Relaxed point defects in Ba2TiSi2O8 (P4bm)

Each is one defect in a periodic cell, named by the atoms that it adds and removes. Nearby atoms may have rearranged, and its site needn't be the most stable one. Unless it was free, the lattice is the bulk crystal's, which may come from another functional.

O in place of one Ti atom (Ba8O33Si8Ti3, charge +1, atomic moments summing to 0.9 μB), loosely relaxed in r2SCAN:
52
Lattice="0 8.5517 -5.2144 8.5517 0 -5.2144 -8.5517 0 -5.2144" pbc="T T T"
O -0.706 6.66 -13.979
O 1.95 7.902 -13.9
O -0.492 8.423 -13.052
O -0.557 8.367 -11.849
O 1.146 3.158 -11.547
O -0.915 5.48 -11.546
O -5.388 7.434 -11.524
O 3.135 7.639 -11.498
Ba 1.684 5.617 -10.459
Ba -2.974 6.845 -10.478
Ba -1.299 2.676 -10.388
Ba 5.725 7.084 -10.421
O -1.916 0.505 -8.685
O 0.647 1.9 -8.656
O -5.974 3.674 -8.578
O -2.505 4.884 -8.596
O 3.788 6.085 -8.567
O 1.668 7.627 -8.565
O -3.53 2.494 -8.452
O 4.799 2.468 -8.53
O 2.495 3.725 -8.495
O 0.048 4.451 -8.491
O 6.106 4.787 -8.492
O -4.895 6.064 -8.47
O -0.91 6.925 -8.546
O -4.036 8.464 -8.439
Ti -4.239 4.26 -7.952
Ti 4.285 4.269 -7.961
Si 1.057 3.261 -7.884
Si 7.522 5.299 -7.906
Si -1.138 5.456 -7.908
Si 3.129 7.42 -7.903
Si -5.243 7.512 -7.853
Si -3.258 1.035 -7.837
O -3.082 0.912 -6.271
O 5.436 1.108 -6.263
O 0.982 3.213 -6.29
O -1.137 5.397 -6.314
O -4.236 4.306 -6.243
O 4.287 4.278 -6.248
Ba 2.984 1.72 -5.268
Ba -1.617 2.92 -5.232
Ba 1.365 5.853 -5.232
Ba -5.837 1.385 -5.145
O 0.919 1.681 -3.397
O -1.615 0.969 -3.289
O 0.039 4.183 -3.292
O 4.089 0.11 -3.25
Ti 0.037 0.019 -2.778
Si 1.188 3.124 -2.71
Si -3.084 1.146 -2.644
O 0.093 0.032 -1.084

O in place of one Si atom (Ba8O33Si7Ti4, charge +2), loosely relaxed in r2SCAN:
52
Lattice="0 8.5517 -5.2144 8.5517 0 -5.2144 -8.5517 0 -5.2144" pbc="T T T"
O 1.834 7.999 -13.928
O -0.513 6.689 -13.842
Ti 0.042 8.508 -13.276
O 3.216 7.53 -11.623
O -5.314 7.572 -11.606
O 0.087 8.418 -11.575
O 1.118 3.303 -11.535
O -1.027 5.347 -11.544
Ba 1.446 5.865 -10.587
Ba -2.591 7.179 -10.479
Ba 5.775 7.211 -10.451
Ba -1.454 2.821 -10.423
O -4.95 6.09 -8.694
O 0.683 1.807 -8.573
O 4.932 2.516 -8.611
O -6.068 3.709 -8.633
O -2.489 5.128 -8.592
O -0.511 6.879 -8.58
O -1.752 0.611 -8.508
O -3.479 2.603 -8.528
O 2.473 3.628 -8.509
O -0.015 4.334 -8.52
O 5.935 5.125 -8.484
O 2.734 5.063 -8.249
O 1.887 7.559 -8.17
Ti -4.252 4.365 -8.073
Si -3.212 1.1 -7.958
Si -5.334 7.505 -8.001
Si 7.479 5.342 -7.915
Si -1.064 5.48 -7.913
Si 0.94 3.201 -7.838
Ti 4.428 4.169 -7.842
O 3.124 7.391 -7.687
O -3.338 1.017 -6.362
O 5.371 1.102 -6.354
O -4.255 4.374 -6.362
O 0.968 3.232 -6.264
O -1.054 5.459 -6.324
O 4.484 4.062 -6.154
Ba -1.685 2.951 -5.386
Ba 2.863 1.545 -5.286
Ba -5.782 1.56 -5.272
Ba 1.437 5.711 -5.202
O 4.226 0.16 -3.508
O -4.182 0.002 -3.385
O -1.689 0.786 -3.376
O -0.164 4.069 -3.312
O 0.94 1.623 -3.207
Ti -0.061 0.093 -2.659
Si -3.151 1.099 -2.718
Si 1.13 3.176 -2.695
O -0.182 0.112 -0.968

O in place of one Si atom (Ba8O33Si7Ti4, charge -2), loosely relaxed in r2SCAN:
52
Lattice="0 8.5517 -5.2144 8.5517 0 -5.2144 -8.5517 0 -5.2144" pbc="T T T"
O 1.671 7.818 -13.922
O -0.932 6.875 -13.778
Si -1.014 5.403 -13.099
O 3.08 7.432 -11.631
O -1.003 5.399 -11.501
O -5.175 7.281 -11.452
O 1.105 3.414 -11.328
Ba -1.493 2.787 -10.622
Ba -2.644 7.196 -10.641
Ba 5.512 7.004 -10.347
Ba 1.408 5.978 -10.18
O 1.405 8.424 -9.022
O 4.729 2.295 -8.677
O -4.333 8.31 -8.654
O -1.591 0.936 -8.627
O -5.268 5.831 -8.594
O 0.988 1.784 -8.489
O -3.342 2.756 -8.546
O 6.255 4.57 -8.483
O -2.653 5.268 -8.545
O 2.461 3.988 -8.403
O -0.209 4.144 -8.443
O -0.5 6.728 -8.407
O -5.959 3.193 -8.294
Ti -0.006 0.071 -8.09
Si -3.122 1.207 -8.038
O 4.309 6.039 -8.011
Si -5.504 7.32 -8.005
Ti 4.364 4.056 -7.903
Ti -4.3 4.29 -7.943
Si -1.198 5.382 -7.85
Si 1.092 3.262 -7.842
Si -7.468 3.316 -7.712
O 3.08 6.662 -7.493
O 5.419 0.857 -6.483
O -0.105 0 -6.393
O -3.174 1.137 -6.428
O -1.226 5.303 -6.256
O 1.032 3.28 -6.244
O 4.438 3.766 -6.231
O -4.224 4.401 -6.226
Ba -5.817 1.339 -5.485
Ba 1.265 5.962 -5.436
Ba 2.859 1.45 -5.239
Ba -1.475 2.776 -5.212
O 4.433 0.253 -3.594
O -1.866 0.508 -3.61
O 0.37 4.652 -3.203
O 0.105 2.124 -2.995
Si -3.246 0.884 -2.852
Ti -0.001 0.111 -2.824
O 0.35 0.009 -1.074

O in place of one Si atom (Ba8O33Si7Ti4, charge +1, atomic moments summing to 0.9 μB), loosely relaxed in r2SCAN:
52
Lattice="0 8.5517 -5.2144 8.5517 0 -5.2144 -8.5517 0 -5.2144" pbc="T T T"
O 1.845 7.98 -13.918
O -0.523 6.714 -13.832
Ti 0.071 8.542 -13.276
O 3.24 7.52 -11.626
O 0.122 8.453 -11.571
O 1.11 3.348 -11.511
O -1.044 5.369 -11.544
O -5.505 7.589 -11.441
Ba 1.41 5.94 -10.545
Ba -2.708 7.148 -10.515
Ba 5.797 7.248 -10.467
Ba -1.462 2.827 -10.417
O 4.936 2.518 -8.663
O -4.916 6.079 -8.686
O 0.764 1.82 -8.6
O 2.506 3.648 -8.566
O -6.088 3.72 -8.618
O -2.488 5.042 -8.601
O -0.655 6.892 -8.603
O -1.66 0.724 -8.508
O -3.527 2.593 -8.546
O 0.017 4.35 -8.519
O 5.945 5.133 -8.502
O 2.777 5.082 -8.282
Ti -4.251 4.322 -8.057
O 1.673 7.441 -8.055
Si -3.197 1.068 -7.998
Si -5.318 7.496 -8.005
Si 0.996 3.214 -7.86
Ti 4.444 4.169 -7.874
Si 7.476 5.36 -7.915
Si -1.083 5.467 -7.925
O 2.959 7.35 -7.543
O -3.267 1.03 -6.388
O 5.385 1.137 -6.393
O 1.036 3.232 -6.286
O -4.246 4.304 -6.343
O -1.056 5.431 -6.336
O 4.514 4.067 -6.185
Ba -1.645 2.894 -5.422
Ba -5.705 1.596 -5.329
Ba 2.933 1.508 -5.205
Ba 1.42 5.709 -5.195
O 4.377 0.082 -3.581
O -4.171 0.001 -3.392
O -1.675 0.812 -3.417
O -0.17 4.081 -3.304
O 0.943 1.63 -3.148
Si -3.131 1.112 -2.756
Si 1.116 3.191 -2.668
Ti -0.062 0.073 -2.642
O -0.267 0.122 -0.959

O in place of one Si atom (Ba8O33Si7Ti4, charge -1, atomic moments summing to 0.9 μB), loosely relaxed in r2SCAN:
52
Lattice="0 8.5517 -5.2144 8.5517 0 -5.2144 -8.5517 0 -5.2144" pbc="T T T"
O 1.678 7.847 -13.924
O -0.906 6.889 -13.781
O -5.179 7.356 -11.575
O 3.086 7.43 -11.646
O -1.064 5.379 -11.527
O -0.066 8.51 -11.535
O 1.002 3.339 -11.386
Ba -2.577 7.211 -10.551
Ba -1.562 2.812 -10.549
Ba 5.514 7.018 -10.409
Ba 1.383 5.93 -10.285
O 1.541 8.245 -8.929
O 4.761 2.299 -8.689
O -5.237 5.873 -8.657
O -4.318 8.337 -8.656
O 6.186 4.647 -8.555
O -2.638 5.208 -8.575
O -1.569 0.982 -8.502
O -3.406 2.72 -8.505
O 2.477 3.997 -8.451
O -0.525 6.715 -8.456
O 1.023 1.787 -8.404
O -0.183 4.136 -8.438
O -5.97 3.266 -8.303
Ti 0.01 0.084 -8.024
Si -3.134 1.189 -7.976
Ti 4.379 4.023 -7.973
Ti -4.319 4.304 -7.952
O 4.267 6.104 -8.017
Si -5.491 7.343 -8.019
Si -1.191 5.365 -7.87
Si 7.49 5.411 -7.906
Si -7.495 3.279 -7.771
Si 1.123 3.289 -7.812
O 3.097 6.615 -7.445
O 5.388 0.891 -6.458
O -3.231 1.108 -6.367
O 4.452 3.805 -6.298
O -1.23 5.31 -6.274
O 0.352 8.55 -6.302
O 1.086 3.358 -6.219
O -4.282 4.429 -6.232
Ba -5.827 1.48 -5.391
Ba 1.159 5.988 -5.362
Ba 2.825 1.425 -5.168
Ba -1.463 2.765 -5.247
O 4.486 0.191 -3.561
O -1.834 0.519 -3.554
O 0.242 2.031 -3.179
O 0.28 4.595 -3.233
Ti 0.07 0.062 -2.84
Si -3.227 0.89 -2.829

Ba in place of one O atom (Ba9O31Si8Ti4, charge +2), loosely relaxed in r2SCAN:
52
Lattice="0 8.5517 -5.2144 8.5517 0 -5.2144 -8.5517 0 -5.2144" pbc="T T T"
O -0.61 6.698 -14.095
O 1.847 7.95 -14.097
Si -0.99 5.47 -13.105
Si 3.073 7.573 -13.102
O 1.087 3.146 -11.496
O -0.778 5.798 -11.548
O -5.411 7.457 -11.49
O 2.742 7.784 -11.545
Ba -1.47 2.899 -10.472
Ba 5.649 7.087 -10.467
Ba 1.786 5.43 -10.369
Ba -3.128 6.755 -10.369
Ti -0.009 0.001 -8.988
O -1.863 0.606 -8.888
O 0.591 1.856 -8.881
O 4.868 2.534 -8.504
O -6.025 3.683 -8.506
O -2.542 4.872 -8.504
O 3.668 6.016 -8.503
O -0.86 6.864 -8.545
O 1.684 7.703 -8.542
O 0.019 4.346 -8.435
O -4.215 8.526 -8.432
O -3.598 2.481 -8.259
O 2.476 3.587 -8.274
O 6.06 4.963 -8.273
O -4.972 6.069 -8.26
Si -3.087 0.978 -7.888
Si 0.974 3.083 -7.89
Si -1.127 5.413 -7.873
Si 3.132 7.431 -7.87
Ti -4.283 4.276 -7.841
Ti 4.268 4.275 -7.847
O -2.752 0.765 -6.333
O 5.397 1.093 -6.277
O 0.765 2.755 -6.333
O -1.101 5.407 -6.279
O -4.281 4.275 -6.11
O 4.27 4.273 -6.117
Ba -0.01 0.002 -5.724
Ba -5.666 1.465 -5.252
Ba 1.456 5.654 -5.257
Ba 3.112 1.796 -5.153
Ba -1.799 3.119 -5.157
O -1.696 0.851 -3.327
O 0.844 1.69 -3.334
O 4.202 0.023 -3.217
O -0.036 4.207 -3.222
Ti -0.006 0.001 -2.681
Si -3.146 1.12 -2.656
Si 1.112 3.14 -2.661
O -0.005 0.003 -0.898

Ba in place of one O atom (Ba9O31Si8Ti4, charge +4), relaxed in r2SCAN:
52
Lattice="0 8.5517 -5.2144 8.5517 0 -5.2144 -8.5517 0 -5.2144" pbc="T T T"
O -0.64 6.837 -14.093
O 1.715 7.922 -14.11
Si -1.008 5.559 -13.128
Si 2.983 7.552 -13.131
O -0.814 5.923 -11.577
O 2.612 7.747 -11.581
O 0.995 3.135 -11.445
O -5.416 7.546 -11.441
Ba -1.612 3.039 -10.479
Ba 5.508 6.952 -10.479
Ba 1.689 5.443 -10.307
Ba -3.113 6.856 -10.305
Ti -0.01 0.002 -9.415
O -1.735 0.635 -8.907
O 0.62 1.719 -8.88
O -0.59 6.806 -8.514
O 1.741 7.969 -8.505
O 4.985 2.524 -8.429
O -6.034 3.561 -8.426
O -0.025 4.218 -8.413
O -2.533 4.993 -8.424
O 3.552 6.026 -8.424
O 4.326 8.536 -8.414
O -3.521 2.497 -8.303
O 2.489 3.513 -8.312
O 6.048 5.037 -8.314
O -5.048 6.055 -8.307
Si -2.997 0.999 -7.918
Si 0.993 2.994 -7.912
Ti -4.283 4.276 -7.839
Ti 4.269 4.275 -7.845
Si -1.057 5.392 -7.821
Si 3.157 7.501 -7.819
O -2.621 0.801 -6.371
O 0.801 2.627 -6.361
O 5.403 1.007 -6.229
O -1.01 5.42 -6.229
Ba -0.007 0.001 -6.097
O -4.283 4.275 -6.111
O 4.273 4.274 -6.117
O -0.002 8.55 -6.05
Ba -5.526 1.602 -5.263
Ba 1.597 5.516 -5.264
Ba 3.098 1.696 -5.091
Ba -1.702 3.106 -5.098
O -1.754 0.582 -3.291
O 0.574 1.746 -3.299
O -4.342 0.016 -3.2
O 0.007 4.333 -3.202
Ti -0.006 0 -2.655
Si -3.17 1.051 -2.606
Si 1.042 3.161 -2.608

Ba in place of one O atom (Ba9O31Si8Ti4, charge +3, atomic moments summing to 0.8 μB), loosely relaxed in r2SCAN:
52
Lattice="0 8.5517 -5.2144 8.5517 0 -5.2144 -8.5517 0 -5.2144" pbc="T T T"
Ti -0.002 8.546 -14.503
O -0.62 6.758 -14.104
O 1.785 7.939 -14.098
Si -0.994 5.515 -13.117
Si 3.033 7.563 -13.114
O -0.78 5.875 -11.566
O 2.676 7.772 -11.562
O 1.045 3.148 -11.469
O -5.411 7.504 -11.452
Ba -1.539 2.967 -10.464
Ba 5.571 7.019 -10.462
Ba 1.735 5.443 -10.323
Ba -3.109 6.804 -10.329
O -1.821 0.616 -8.933
O 0.605 1.804 -8.906
O 4.915 2.532 -8.47
O -6.027 3.628 -8.468
O -2.54 4.921 -8.455
O -0.76 6.843 -8.524
O 1.705 7.814 -8.516
O 0.002 4.292 -8.418
O 3.615 6.02 -8.449
O -4.273 8.543 -8.426
O -3.562 2.485 -8.262
O 2.48 3.555 -8.28
O 6.057 4.998 -8.276
O -5.008 6.062 -8.274
Si -3.036 0.981 -7.91
Si 0.98 3.036 -7.907
Ti -4.282 4.272 -7.829
Ti 4.268 4.276 -7.835
Si -1.096 5.405 -7.837
Si 3.139 7.466 -7.831
O -2.654 0.763 -6.365
O 0.773 2.67 -6.356
O 5.395 1.052 -6.256
O -1.054 5.409 -6.244
O -4.285 4.273 -6.098
O 4.269 4.272 -6.104
Ba -0.007 0.003 -5.994
Ba -5.586 1.546 -5.25
Ba 1.537 5.567 -5.253
Ba 3.101 1.739 -5.11
Ba -1.748 3.106 -5.121
O -1.724 0.745 -3.322
O 0.725 1.718 -3.322
O 4.254 0.007 -3.2
O -0.016 4.266 -3.212
Ti -0.018 0.01 -2.675
Si -3.16 1.09 -2.633
Si 1.081 3.151 -2.632
O -0.017 0.015 -0.845

Ba in place of one O atom (Ba9O31Si8Ti4, charge +5, atomic moments summing to 0.9 μB), relaxed in r2SCAN:
52
Lattice="0 8.5517 -5.2144 8.5517 0 -5.2144 -8.5517 0 -5.2144" pbc="T T T"
O -0.643 6.841 -14.071
O 1.72 7.915 -14.105
Si -1.016 5.557 -13.119
Si 2.99 7.547 -13.13
O -0.813 5.905 -11.566
O 2.628 7.75 -11.58
O 0.983 3.117 -11.443
O -5.434 7.558 -11.45
Ba -1.605 3.039 -10.478
Ba 5.508 6.955 -10.472
Ba 1.711 5.423 -10.349
Ba -3.131 6.833 -10.35
Ti -0.009 0.002 -9.39
O -1.739 0.642 -8.899
O 0.623 1.716 -8.859
O -0.578 6.816 -8.51
O 1.725 7.988 -8.507
O 5.007 2.515 -8.428
O -6.048 3.551 -8.424
O -0.006 4.233 -8.413
O -2.52 5.003 -8.422
O 3.53 6.035 -8.426
O -4.322 8.546 -8.426
O -3.522 2.512 -8.302
O 2.5 3.503 -8.31
O 6.037 5.048 -8.312
O -5.047 6.039 -8.304
Si -3.005 1.004 -7.917
Si 1 2.996 -7.904
Ti -4.283 4.275 -7.836
Ti 4.27 4.276 -7.849
Si -1.047 5.386 -7.813
Si 3.16 7.511 -7.824
O -2.639 0.798 -6.369
O 0.799 2.646 -6.35
O 5.421 0.994 -6.236
O -0.998 5.437 -6.226
Ba -0.008 0.002 -6.096
O -4.283 4.275 -6.112
O 4.272 4.275 -6.126
O -0.002 8.551 -6.034
Ba -5.526 1.597 -5.257
Ba 1.59 5.516 -5.264
Ba 3.117 1.719 -5.135
Ba -1.723 3.125 -5.139
O -1.738 0.562 -3.291
O 0.56 1.737 -3.296
O 4.307 0.005 -3.212
O -0.011 4.32 -3.202
Ti -0.004 0.001 -2.618
Si -3.174 1.039 -2.61
Si 1.031 3.168 -2.601

Ti in place of one O atom (Ba8O31Si8Ti5, charge +2), loosely relaxed in r2SCAN:
52
Lattice="0 8.5517 -5.2144 8.5517 0 -5.2144 -8.5517 0 -5.2144" pbc="T T T"
Ti -0.206 8.494 -14.201
O 1.827 8.146 -14.084
O -0.374 8.378 -12.094
O 2.679 7.972 -11.697
O -0.948 5.526 -11.62
O -5.1 7.459 -11.418
O 1.003 3.25 -11.35
Ba -1.731 3.103 -10.623
Ba 5.648 6.899 -10.517
Ba -2.504 7.282 -10.48
Ba 1.5 5.775 -10.348
O 7.85 6.642 -8.956
O -1.788 0.931 -8.94
O 2.435 3.752 -8.581
O 4.872 2.408 -8.536
O -3.558 2.669 -8.486
O -0.159 4.113 -8.542
O 6.085 4.786 -8.491
O 3.718 6.093 -8.548
O -4.141 8.398 -8.494
O -2.581 5.197 -8.436
O -0.452 6.737 -8.421
O -5.976 3.531 -8.298
O -5.234 6.019 -8.284
O 1.868 7.963 -8.313
Si 1.031 2.988 -8.18
Si -3.051 1.21 -7.956
Ti 4.246 4.24 -8.016
Si 7.52 5.378 -7.987
Si -5.458 7.569 -8.007
Ti -4.267 4.374 -7.826
Si -1.064 5.336 -7.836
Si 3.34 7.492 -7.793
Si -7.457 3.183 -7.722
Ti 0.082 8.533 -7.748
Ti 1.139 0.68 -7.151
O 1.009 2.623 -6.538
O -2.969 1.161 -6.372
O 4.172 4.154 -6.299
O -0.965 5.212 -6.254
O 5.293 1.01 -6.247
O -4.209 4.381 -6.11
O 0.019 8.491 -5.982
Ba -5.528 1.581 -5.344
Ba 1.604 5.685 -5.322
Ba -1.451 2.826 -5.079
Ba 3.081 1.735 -4.951
O 0.112 4.276 -3.274
O 4.399 0.056 -3.243
O -1.688 0.619 -3.185
O 0.671 1.742 -3.139
Si -3.164 1.022 -2.616

Ti in place of one O atom (Ba8O31Si8Ti5, charge +4), loosely relaxed in r2SCAN:
52
Lattice="0 8.5517 -5.2144 8.5517 0 -5.2144 -8.5517 0 -5.2144" pbc="T T T"
Ti -0.214 8.455 -14.499
O 1.735 8.207 -14.031
O -0.324 8.522 -12.205
O 2.62 8.013 -11.706
O -0.93 5.631 -11.64
O -5.168 7.471 -11.395
O 0.955 3.231 -11.347
Ba -1.754 3.149 -10.642
Ba 5.512 6.818 -10.556
Ba 1.49 5.722 -10.358
Ba -2.592 7.234 -10.432
O -1.758 0.834 -9.009
O 7.839 6.738 -8.99
O 2.45 3.609 -8.62
O 4.975 2.448 -8.506
O -3.504 2.62 -8.456
O -0.157 4.083 -8.488
O 6.064 4.896 -8.492
O 3.591 6.052 -8.505
O -4.228 8.483 -8.515
O -2.565 5.2 -8.379
O -0.385 6.727 -8.388
O 4.453 8.532 -8.435
O -5.985 3.522 -8.276
O -5.226 6.042 -8.263
O 1.878 8.079 -8.325
Si 1.025 2.986 -8.149
Si -2.994 1.143 -7.954
Ti 4.255 4.236 -8.009
Si 7.517 5.439 -7.996
Si -5.491 7.587 -8.021
Ti -4.255 4.347 -7.817
Si -1.043 5.345 -7.787
Si 3.309 7.492 -7.772
Ti 0.076 8.549 -7.791
Si -7.492 3.203 -7.722
Ti 1.181 0.697 -7.095
O 1.08 2.559 -6.519
O -2.876 1.096 -6.377
O 4.16 4.157 -6.295
O 5.297 0.982 -6.237
O -0.928 5.237 -6.206
O -4.214 4.326 -6.104
O 0.019 8.543 -5.949
Ba -5.44 1.644 -5.401
Ba 1.713 5.531 -5.347
Ba -1.461 2.845 -5.065
Ba 3.146 1.706 -4.863
O 0.117 4.347 -3.273
O -1.706 0.521 -3.177
O 0.575 1.781 -3.162
Si -3.162 1.018 -2.605

Ti in place of one O atom (Ba8O31Si8Ti5, charge -2), loosely relaxed in r2SCAN:
52
Lattice="0 8.5517 -5.2144 8.5517 0 -5.2144 -8.5517 0 -5.2144" pbc="T T T"
O -0.522 6.783 -13.77
O 2.064 8.148 -13.638
O 0.985 3.297 -11.578
O -5.319 7.325 -11.606
O -1.087 5.396 -11.526
O 3.285 7.362 -11.371
O 0.031 8.422 -11.382
Ba -1.529 2.842 -10.463
Ba 1.432 5.822 -10.471
Ba -2.847 7.102 -10.352
Ba 5.814 7.083 -10.45
O -1.654 0.654 -8.653
O -3.657 2.413 -8.604
O -6.104 3.673 -8.604
O -2.475 4.882 -8.59
O 3.56 5.92 -8.649
O -0.624 6.754 -8.61
O 1.83 7.937 -8.591
Ti 2.82 1.498 -8.483
O 0.674 1.821 -8.486
O 0.015 4.294 -8.468
O 6.034 4.945 -8.544
O -4.864 6.135 -8.492
O 4.409 8.398 -8.497
O 4.81 2.34 -8.406
O 2.477 3.546 -8.305
Ti -4.273 4.285 -8.062
Ti -0.047 8.546 -8.052
Si -3.069 1.025 -7.991
Si 3.22 7.339 -7.988
Ti 0.117 0.014 -7.883
Si -1.103 5.385 -7.894
Si 7.445 5.413 -7.899
Ti 4.273 4.202 -7.827
Si 0.994 3.22 -7.707
Si -4.986 7.636 -7.738
O -3.042 1.015 -6.398
O -4.266 4.117 -6.351
O -1.079 5.374 -6.307
O 0.093 8.522 -6.341
O 5.494 1.004 -6.167
Ba -5.701 1.423 -6.173
O 0.87 3.274 -6.132
O 4.395 4.331 -6.103
Ba 2.807 1.426 -5.146
Ba -1.667 2.812 -5.068
Ba 1.505 5.848 -5.084
O 0.557 1.807 -3.368
O -1.898 0.544 -3.303
O -0.062 4.303 -3.341
Si 1.024 3.231 -2.745
Si -3.377 0.774 -2.537

Ti in place of one O atom (Ba8O31Si8Ti5, charge +3, atomic moments summing to 0.9 μB), loosely relaxed in r2SCAN:
52
Lattice="0 8.5517 -5.2144 8.5517 0 -5.2144 -8.5517 0 -5.2144" pbc="T T T"
Ti -0.211 8.479 -14.396
O 1.775 8.143 -14.068
O -0.356 8.447 -12.09
O 2.629 8.022 -11.711
O -0.949 5.58 -11.632
O 0.976 3.248 -11.351
O -5.127 7.461 -11.405
Ba -1.749 3.134 -10.633
Ba 5.569 6.834 -10.544
Ba 1.487 5.754 -10.355
Ba -2.539 7.271 -10.448
O -1.761 0.895 -8.961
O 7.822 6.699 -8.981
O 2.452 3.664 -8.619
O 4.944 2.435 -8.51
O -3.539 2.638 -8.477
O -0.144 4.097 -8.517
O 6.063 4.853 -8.493
O 3.632 6.07 -8.529
O -4.198 8.46 -8.511
O -2.561 5.192 -8.401
O -0.401 6.729 -8.395
O -5.985 3.538 -8.292
O 1.883 8.052 -8.314
Si 1.035 2.973 -8.179
O -5.209 6.035 -8.244
Si -3.021 1.176 -7.953
Ti 4.244 4.236 -8.013
Si 7.509 5.42 -7.996
Si -5.475 7.583 -8.012
Ti -4.254 4.355 -7.82
Si -1.039 5.336 -7.807
Si 3.326 7.494 -7.781
Ti 0.082 8.548 -7.762
Si -7.48 3.204 -7.725
Ti 1.132 0.674 -7.162
O 1.062 2.569 -6.541
O -2.931 1.137 -6.373
O 4.148 4.158 -6.296
O 5.293 0.988 -6.235
O -0.932 5.213 -6.225
O -4.201 4.329 -6.106
O 0.024 8.533 -5.964
Ba -5.481 1.62 -5.37
Ba 1.677 5.589 -5.329
Ba -1.445 2.825 -5.066
Ba 3.1 1.709 -4.901
O 0.112 4.328 -3.274
O 4.444 0.004 -3.233
O -1.699 0.555 -3.174
O 0.608 1.776 -3.157
Si -3.161 1.019 -2.604

Ti in place of one O atom (Ba8O31Si8Ti5, charge +5, atomic moments summing to 0.6 μB), loosely relaxed in r2SCAN:
52
Lattice="0 8.5517 -5.2144 8.5517 0 -5.2144 -8.5517 0 -5.2144" pbc="T T T"
Ti -0.228 8.37 -14.56
O 1.707 8.337 -14.005
O -0.32 8.435 -12.146
O 2.596 8.015 -11.703
O -0.925 5.617 -11.629
O -5.174 7.495 -11.398
O 0.938 3.175 -11.342
Ba -1.776 3.145 -10.657
Ba 5.476 6.793 -10.574
Ba 1.497 5.713 -10.401
Ba -2.597 7.241 -10.438
O -1.663 0.874 -8.966
O 7.845 6.694 -9.001
O 2.452 3.599 -8.639
O 4.97 2.455 -8.467
O -3.493 2.617 -8.459
O -0.178 4.105 -8.512
O 6.065 4.893 -8.478
O 3.589 6.043 -8.493
O -4.235 8.495 -8.514
O -2.59 5.233 -8.375
O -0.385 6.734 -8.429
O 1.898 8.084 -8.351
O 4.501 8.52 -8.439
O -5.985 3.515 -8.257
O -5.294 6.066 -8.275
Si 1.042 3.149 -8.077
Si -2.96 1.146 -7.953
Ti 4.284 4.253 -7.992
Si 7.523 5.409 -7.978
Si -5.5 7.616 -8.032
Ti -4.267 4.349 -7.831
Si -1.068 5.384 -7.796
Si 3.323 7.499 -7.778
Ti 0.086 8.538 -7.828
Si -7.496 3.173 -7.719
Ti 1.154 0.638 -7.039
O 1.033 2.545 -6.558
O -2.841 1.101 -6.378
O 4.15 4.172 -6.282
O 5.29 0.952 -6.216
O -0.91 5.247 -6.224
O -4.223 4.329 -6.119
O 0.015 8.468 -5.968
Ba -5.388 1.665 -5.435
Ba 1.739 5.54 -5.347
Ba -1.491 2.859 -5.046
Ba 3.155 1.704 -4.842
O 0.116 4.325 -3.262
O -1.705 0.529 -3.158
O 0.59 1.765 -3.201
Si -3.161 1.016 -2.584

Ti in place of one O atom (Ba8O31Si8Ti5, charge -1, atomic moments summing to 2.4 μB), loosely relaxed in r2SCAN:
52
Lattice="0 8.5517 -5.2144 8.5517 0 -5.2144 -8.5517 0 -5.2144" pbc="T T T"
O -0.571 6.775 -13.777
O 2.085 8.131 -13.719
Ti 0.093 8.547 -12.989
O 0.973 3.319 -11.574
O -5.302 7.362 -11.572
O -1.085 5.359 -11.541
O 3.32 7.377 -11.401
O 0.079 8.413 -11.244
Ba 1.428 5.83 -10.455
Ba -2.787 7.039 -10.452
Ba -1.526 2.839 -10.444
Ba 5.828 7.049 -10.36
O -1.665 0.679 -8.627
O -3.672 2.424 -8.564
O -6.095 3.694 -8.567
O -2.47 4.886 -8.611
O 6.038 4.899 -8.566
O 3.566 5.932 -8.623
O -0.633 6.753 -8.615
O 1.837 7.946 -8.556
Ti 2.774 1.507 -8.473
O 4.702 2.212 -8.499
O 0.001 4.293 -8.48
O -4.808 6.155 -8.535
O 4.385 8.431 -8.48
O 0.724 1.814 -8.407
O 2.468 3.543 -8.367
Ti -4.259 4.285 -8.1
Ti -0.023 8.537 -8.098
Si -3.071 1.031 -7.958
Si 3.23 7.341 -7.955
Si -1.104 5.381 -7.896
Si 7.436 5.394 -7.917
Ti 4.281 4.202 -7.772
Si -5.058 7.592 -7.767
Si 1.005 3.261 -7.708
O -3.087 1.012 -6.361
O -4.237 4.155 -6.399
O 0.079 8.512 -6.396
Ba -5.743 1.466 -6.254
O -1.1 5.379 -6.312
O 5.461 0.98 -6.192
O 0.911 3.33 -6.131
O 4.411 4.26 -6.03
Ba 2.792 1.459 -5.106
Ba -1.652 2.822 -5.113
Ba 1.474 5.893 -5.105
O -0.06 4.303 -3.377
O -1.881 0.544 -3.336
O 0.592 1.808 -3.334
Si 1.012 3.263 -2.739
Si -3.311 0.798 -2.556

Ti in place of one Ba atom (Ba7O32Si8Ti5, charge +2), loosely relaxed in r2SCAN:
52
Lattice="0 8.5517 -5.2144 8.5517 0 -5.2144 -8.5517 0 -5.2144" pbc="T T T"
O -0.722 6.845 -13.727
O 1.723 7.869 -13.573
Si 2.901 7.208 -12.712
O 4.042 8.385 -12.579
O -5.31 7.536 -11.582
O 1.075 3.092 -11.531
O -1.201 5.342 -11.529
O 2.305 6.652 -11.209
Ba -2.729 7.125 -10.504
Ba 6.081 7.216 -10.489
Ba -1.316 2.946 -10.401
Ti 1.657 6.075 -9.605
O 2.556 3.794 -8.886
O -0.298 6.774 -8.95
O 0.292 4.524 -8.722
O 6.044 4.912 -8.654
O 3.391 6.072 -8.669
O 1.823 7.844 -8.723
O -1.716 0.73 -8.629
O 0.731 1.859 -8.584
O -3.565 2.556 -8.628
O -2.377 5.039 -8.612
O 4.739 2.25 -8.462
O -5.998 3.592 -8.525
O -4.94 6.027 -8.317
Ti 4.343 4.165 -8.145
Si -0.927 5.491 -8.072
Si -3.131 1.142 -7.957
Si 1.234 3.293 -8.041
Ti -0.028 0.095 -7.932
Ti -4.165 4.268 -7.943
Si 7.451 5.391 -7.889
Si 3.256 7.552 -7.939
Si 5.272 0.966 -7.595
O 1.23 3.407 -6.46
O 4.199 4.255 -6.462
O -0.823 5.551 -6.495
O 0.049 8.502 -6.479
O -3.199 1.088 -6.371
O -3.969 4.121 -6.266
O -0.193 0.261 -6.247
O 5.582 1.272 -6.077
Ba -5.724 1.53 -5.258
Ba 2.949 1.792 -5.251
Ba -1.445 2.853 -5.323
Ba 1.556 5.794 -5.14
O 4.342 0.014 -3.392
O 0.58 1.815 -3.436
O 0.025 4.328 -3.29
O -2.021 0.304 -3.206
Ti -0.072 0.09 -2.942
Si 1.102 3.212 -2.674
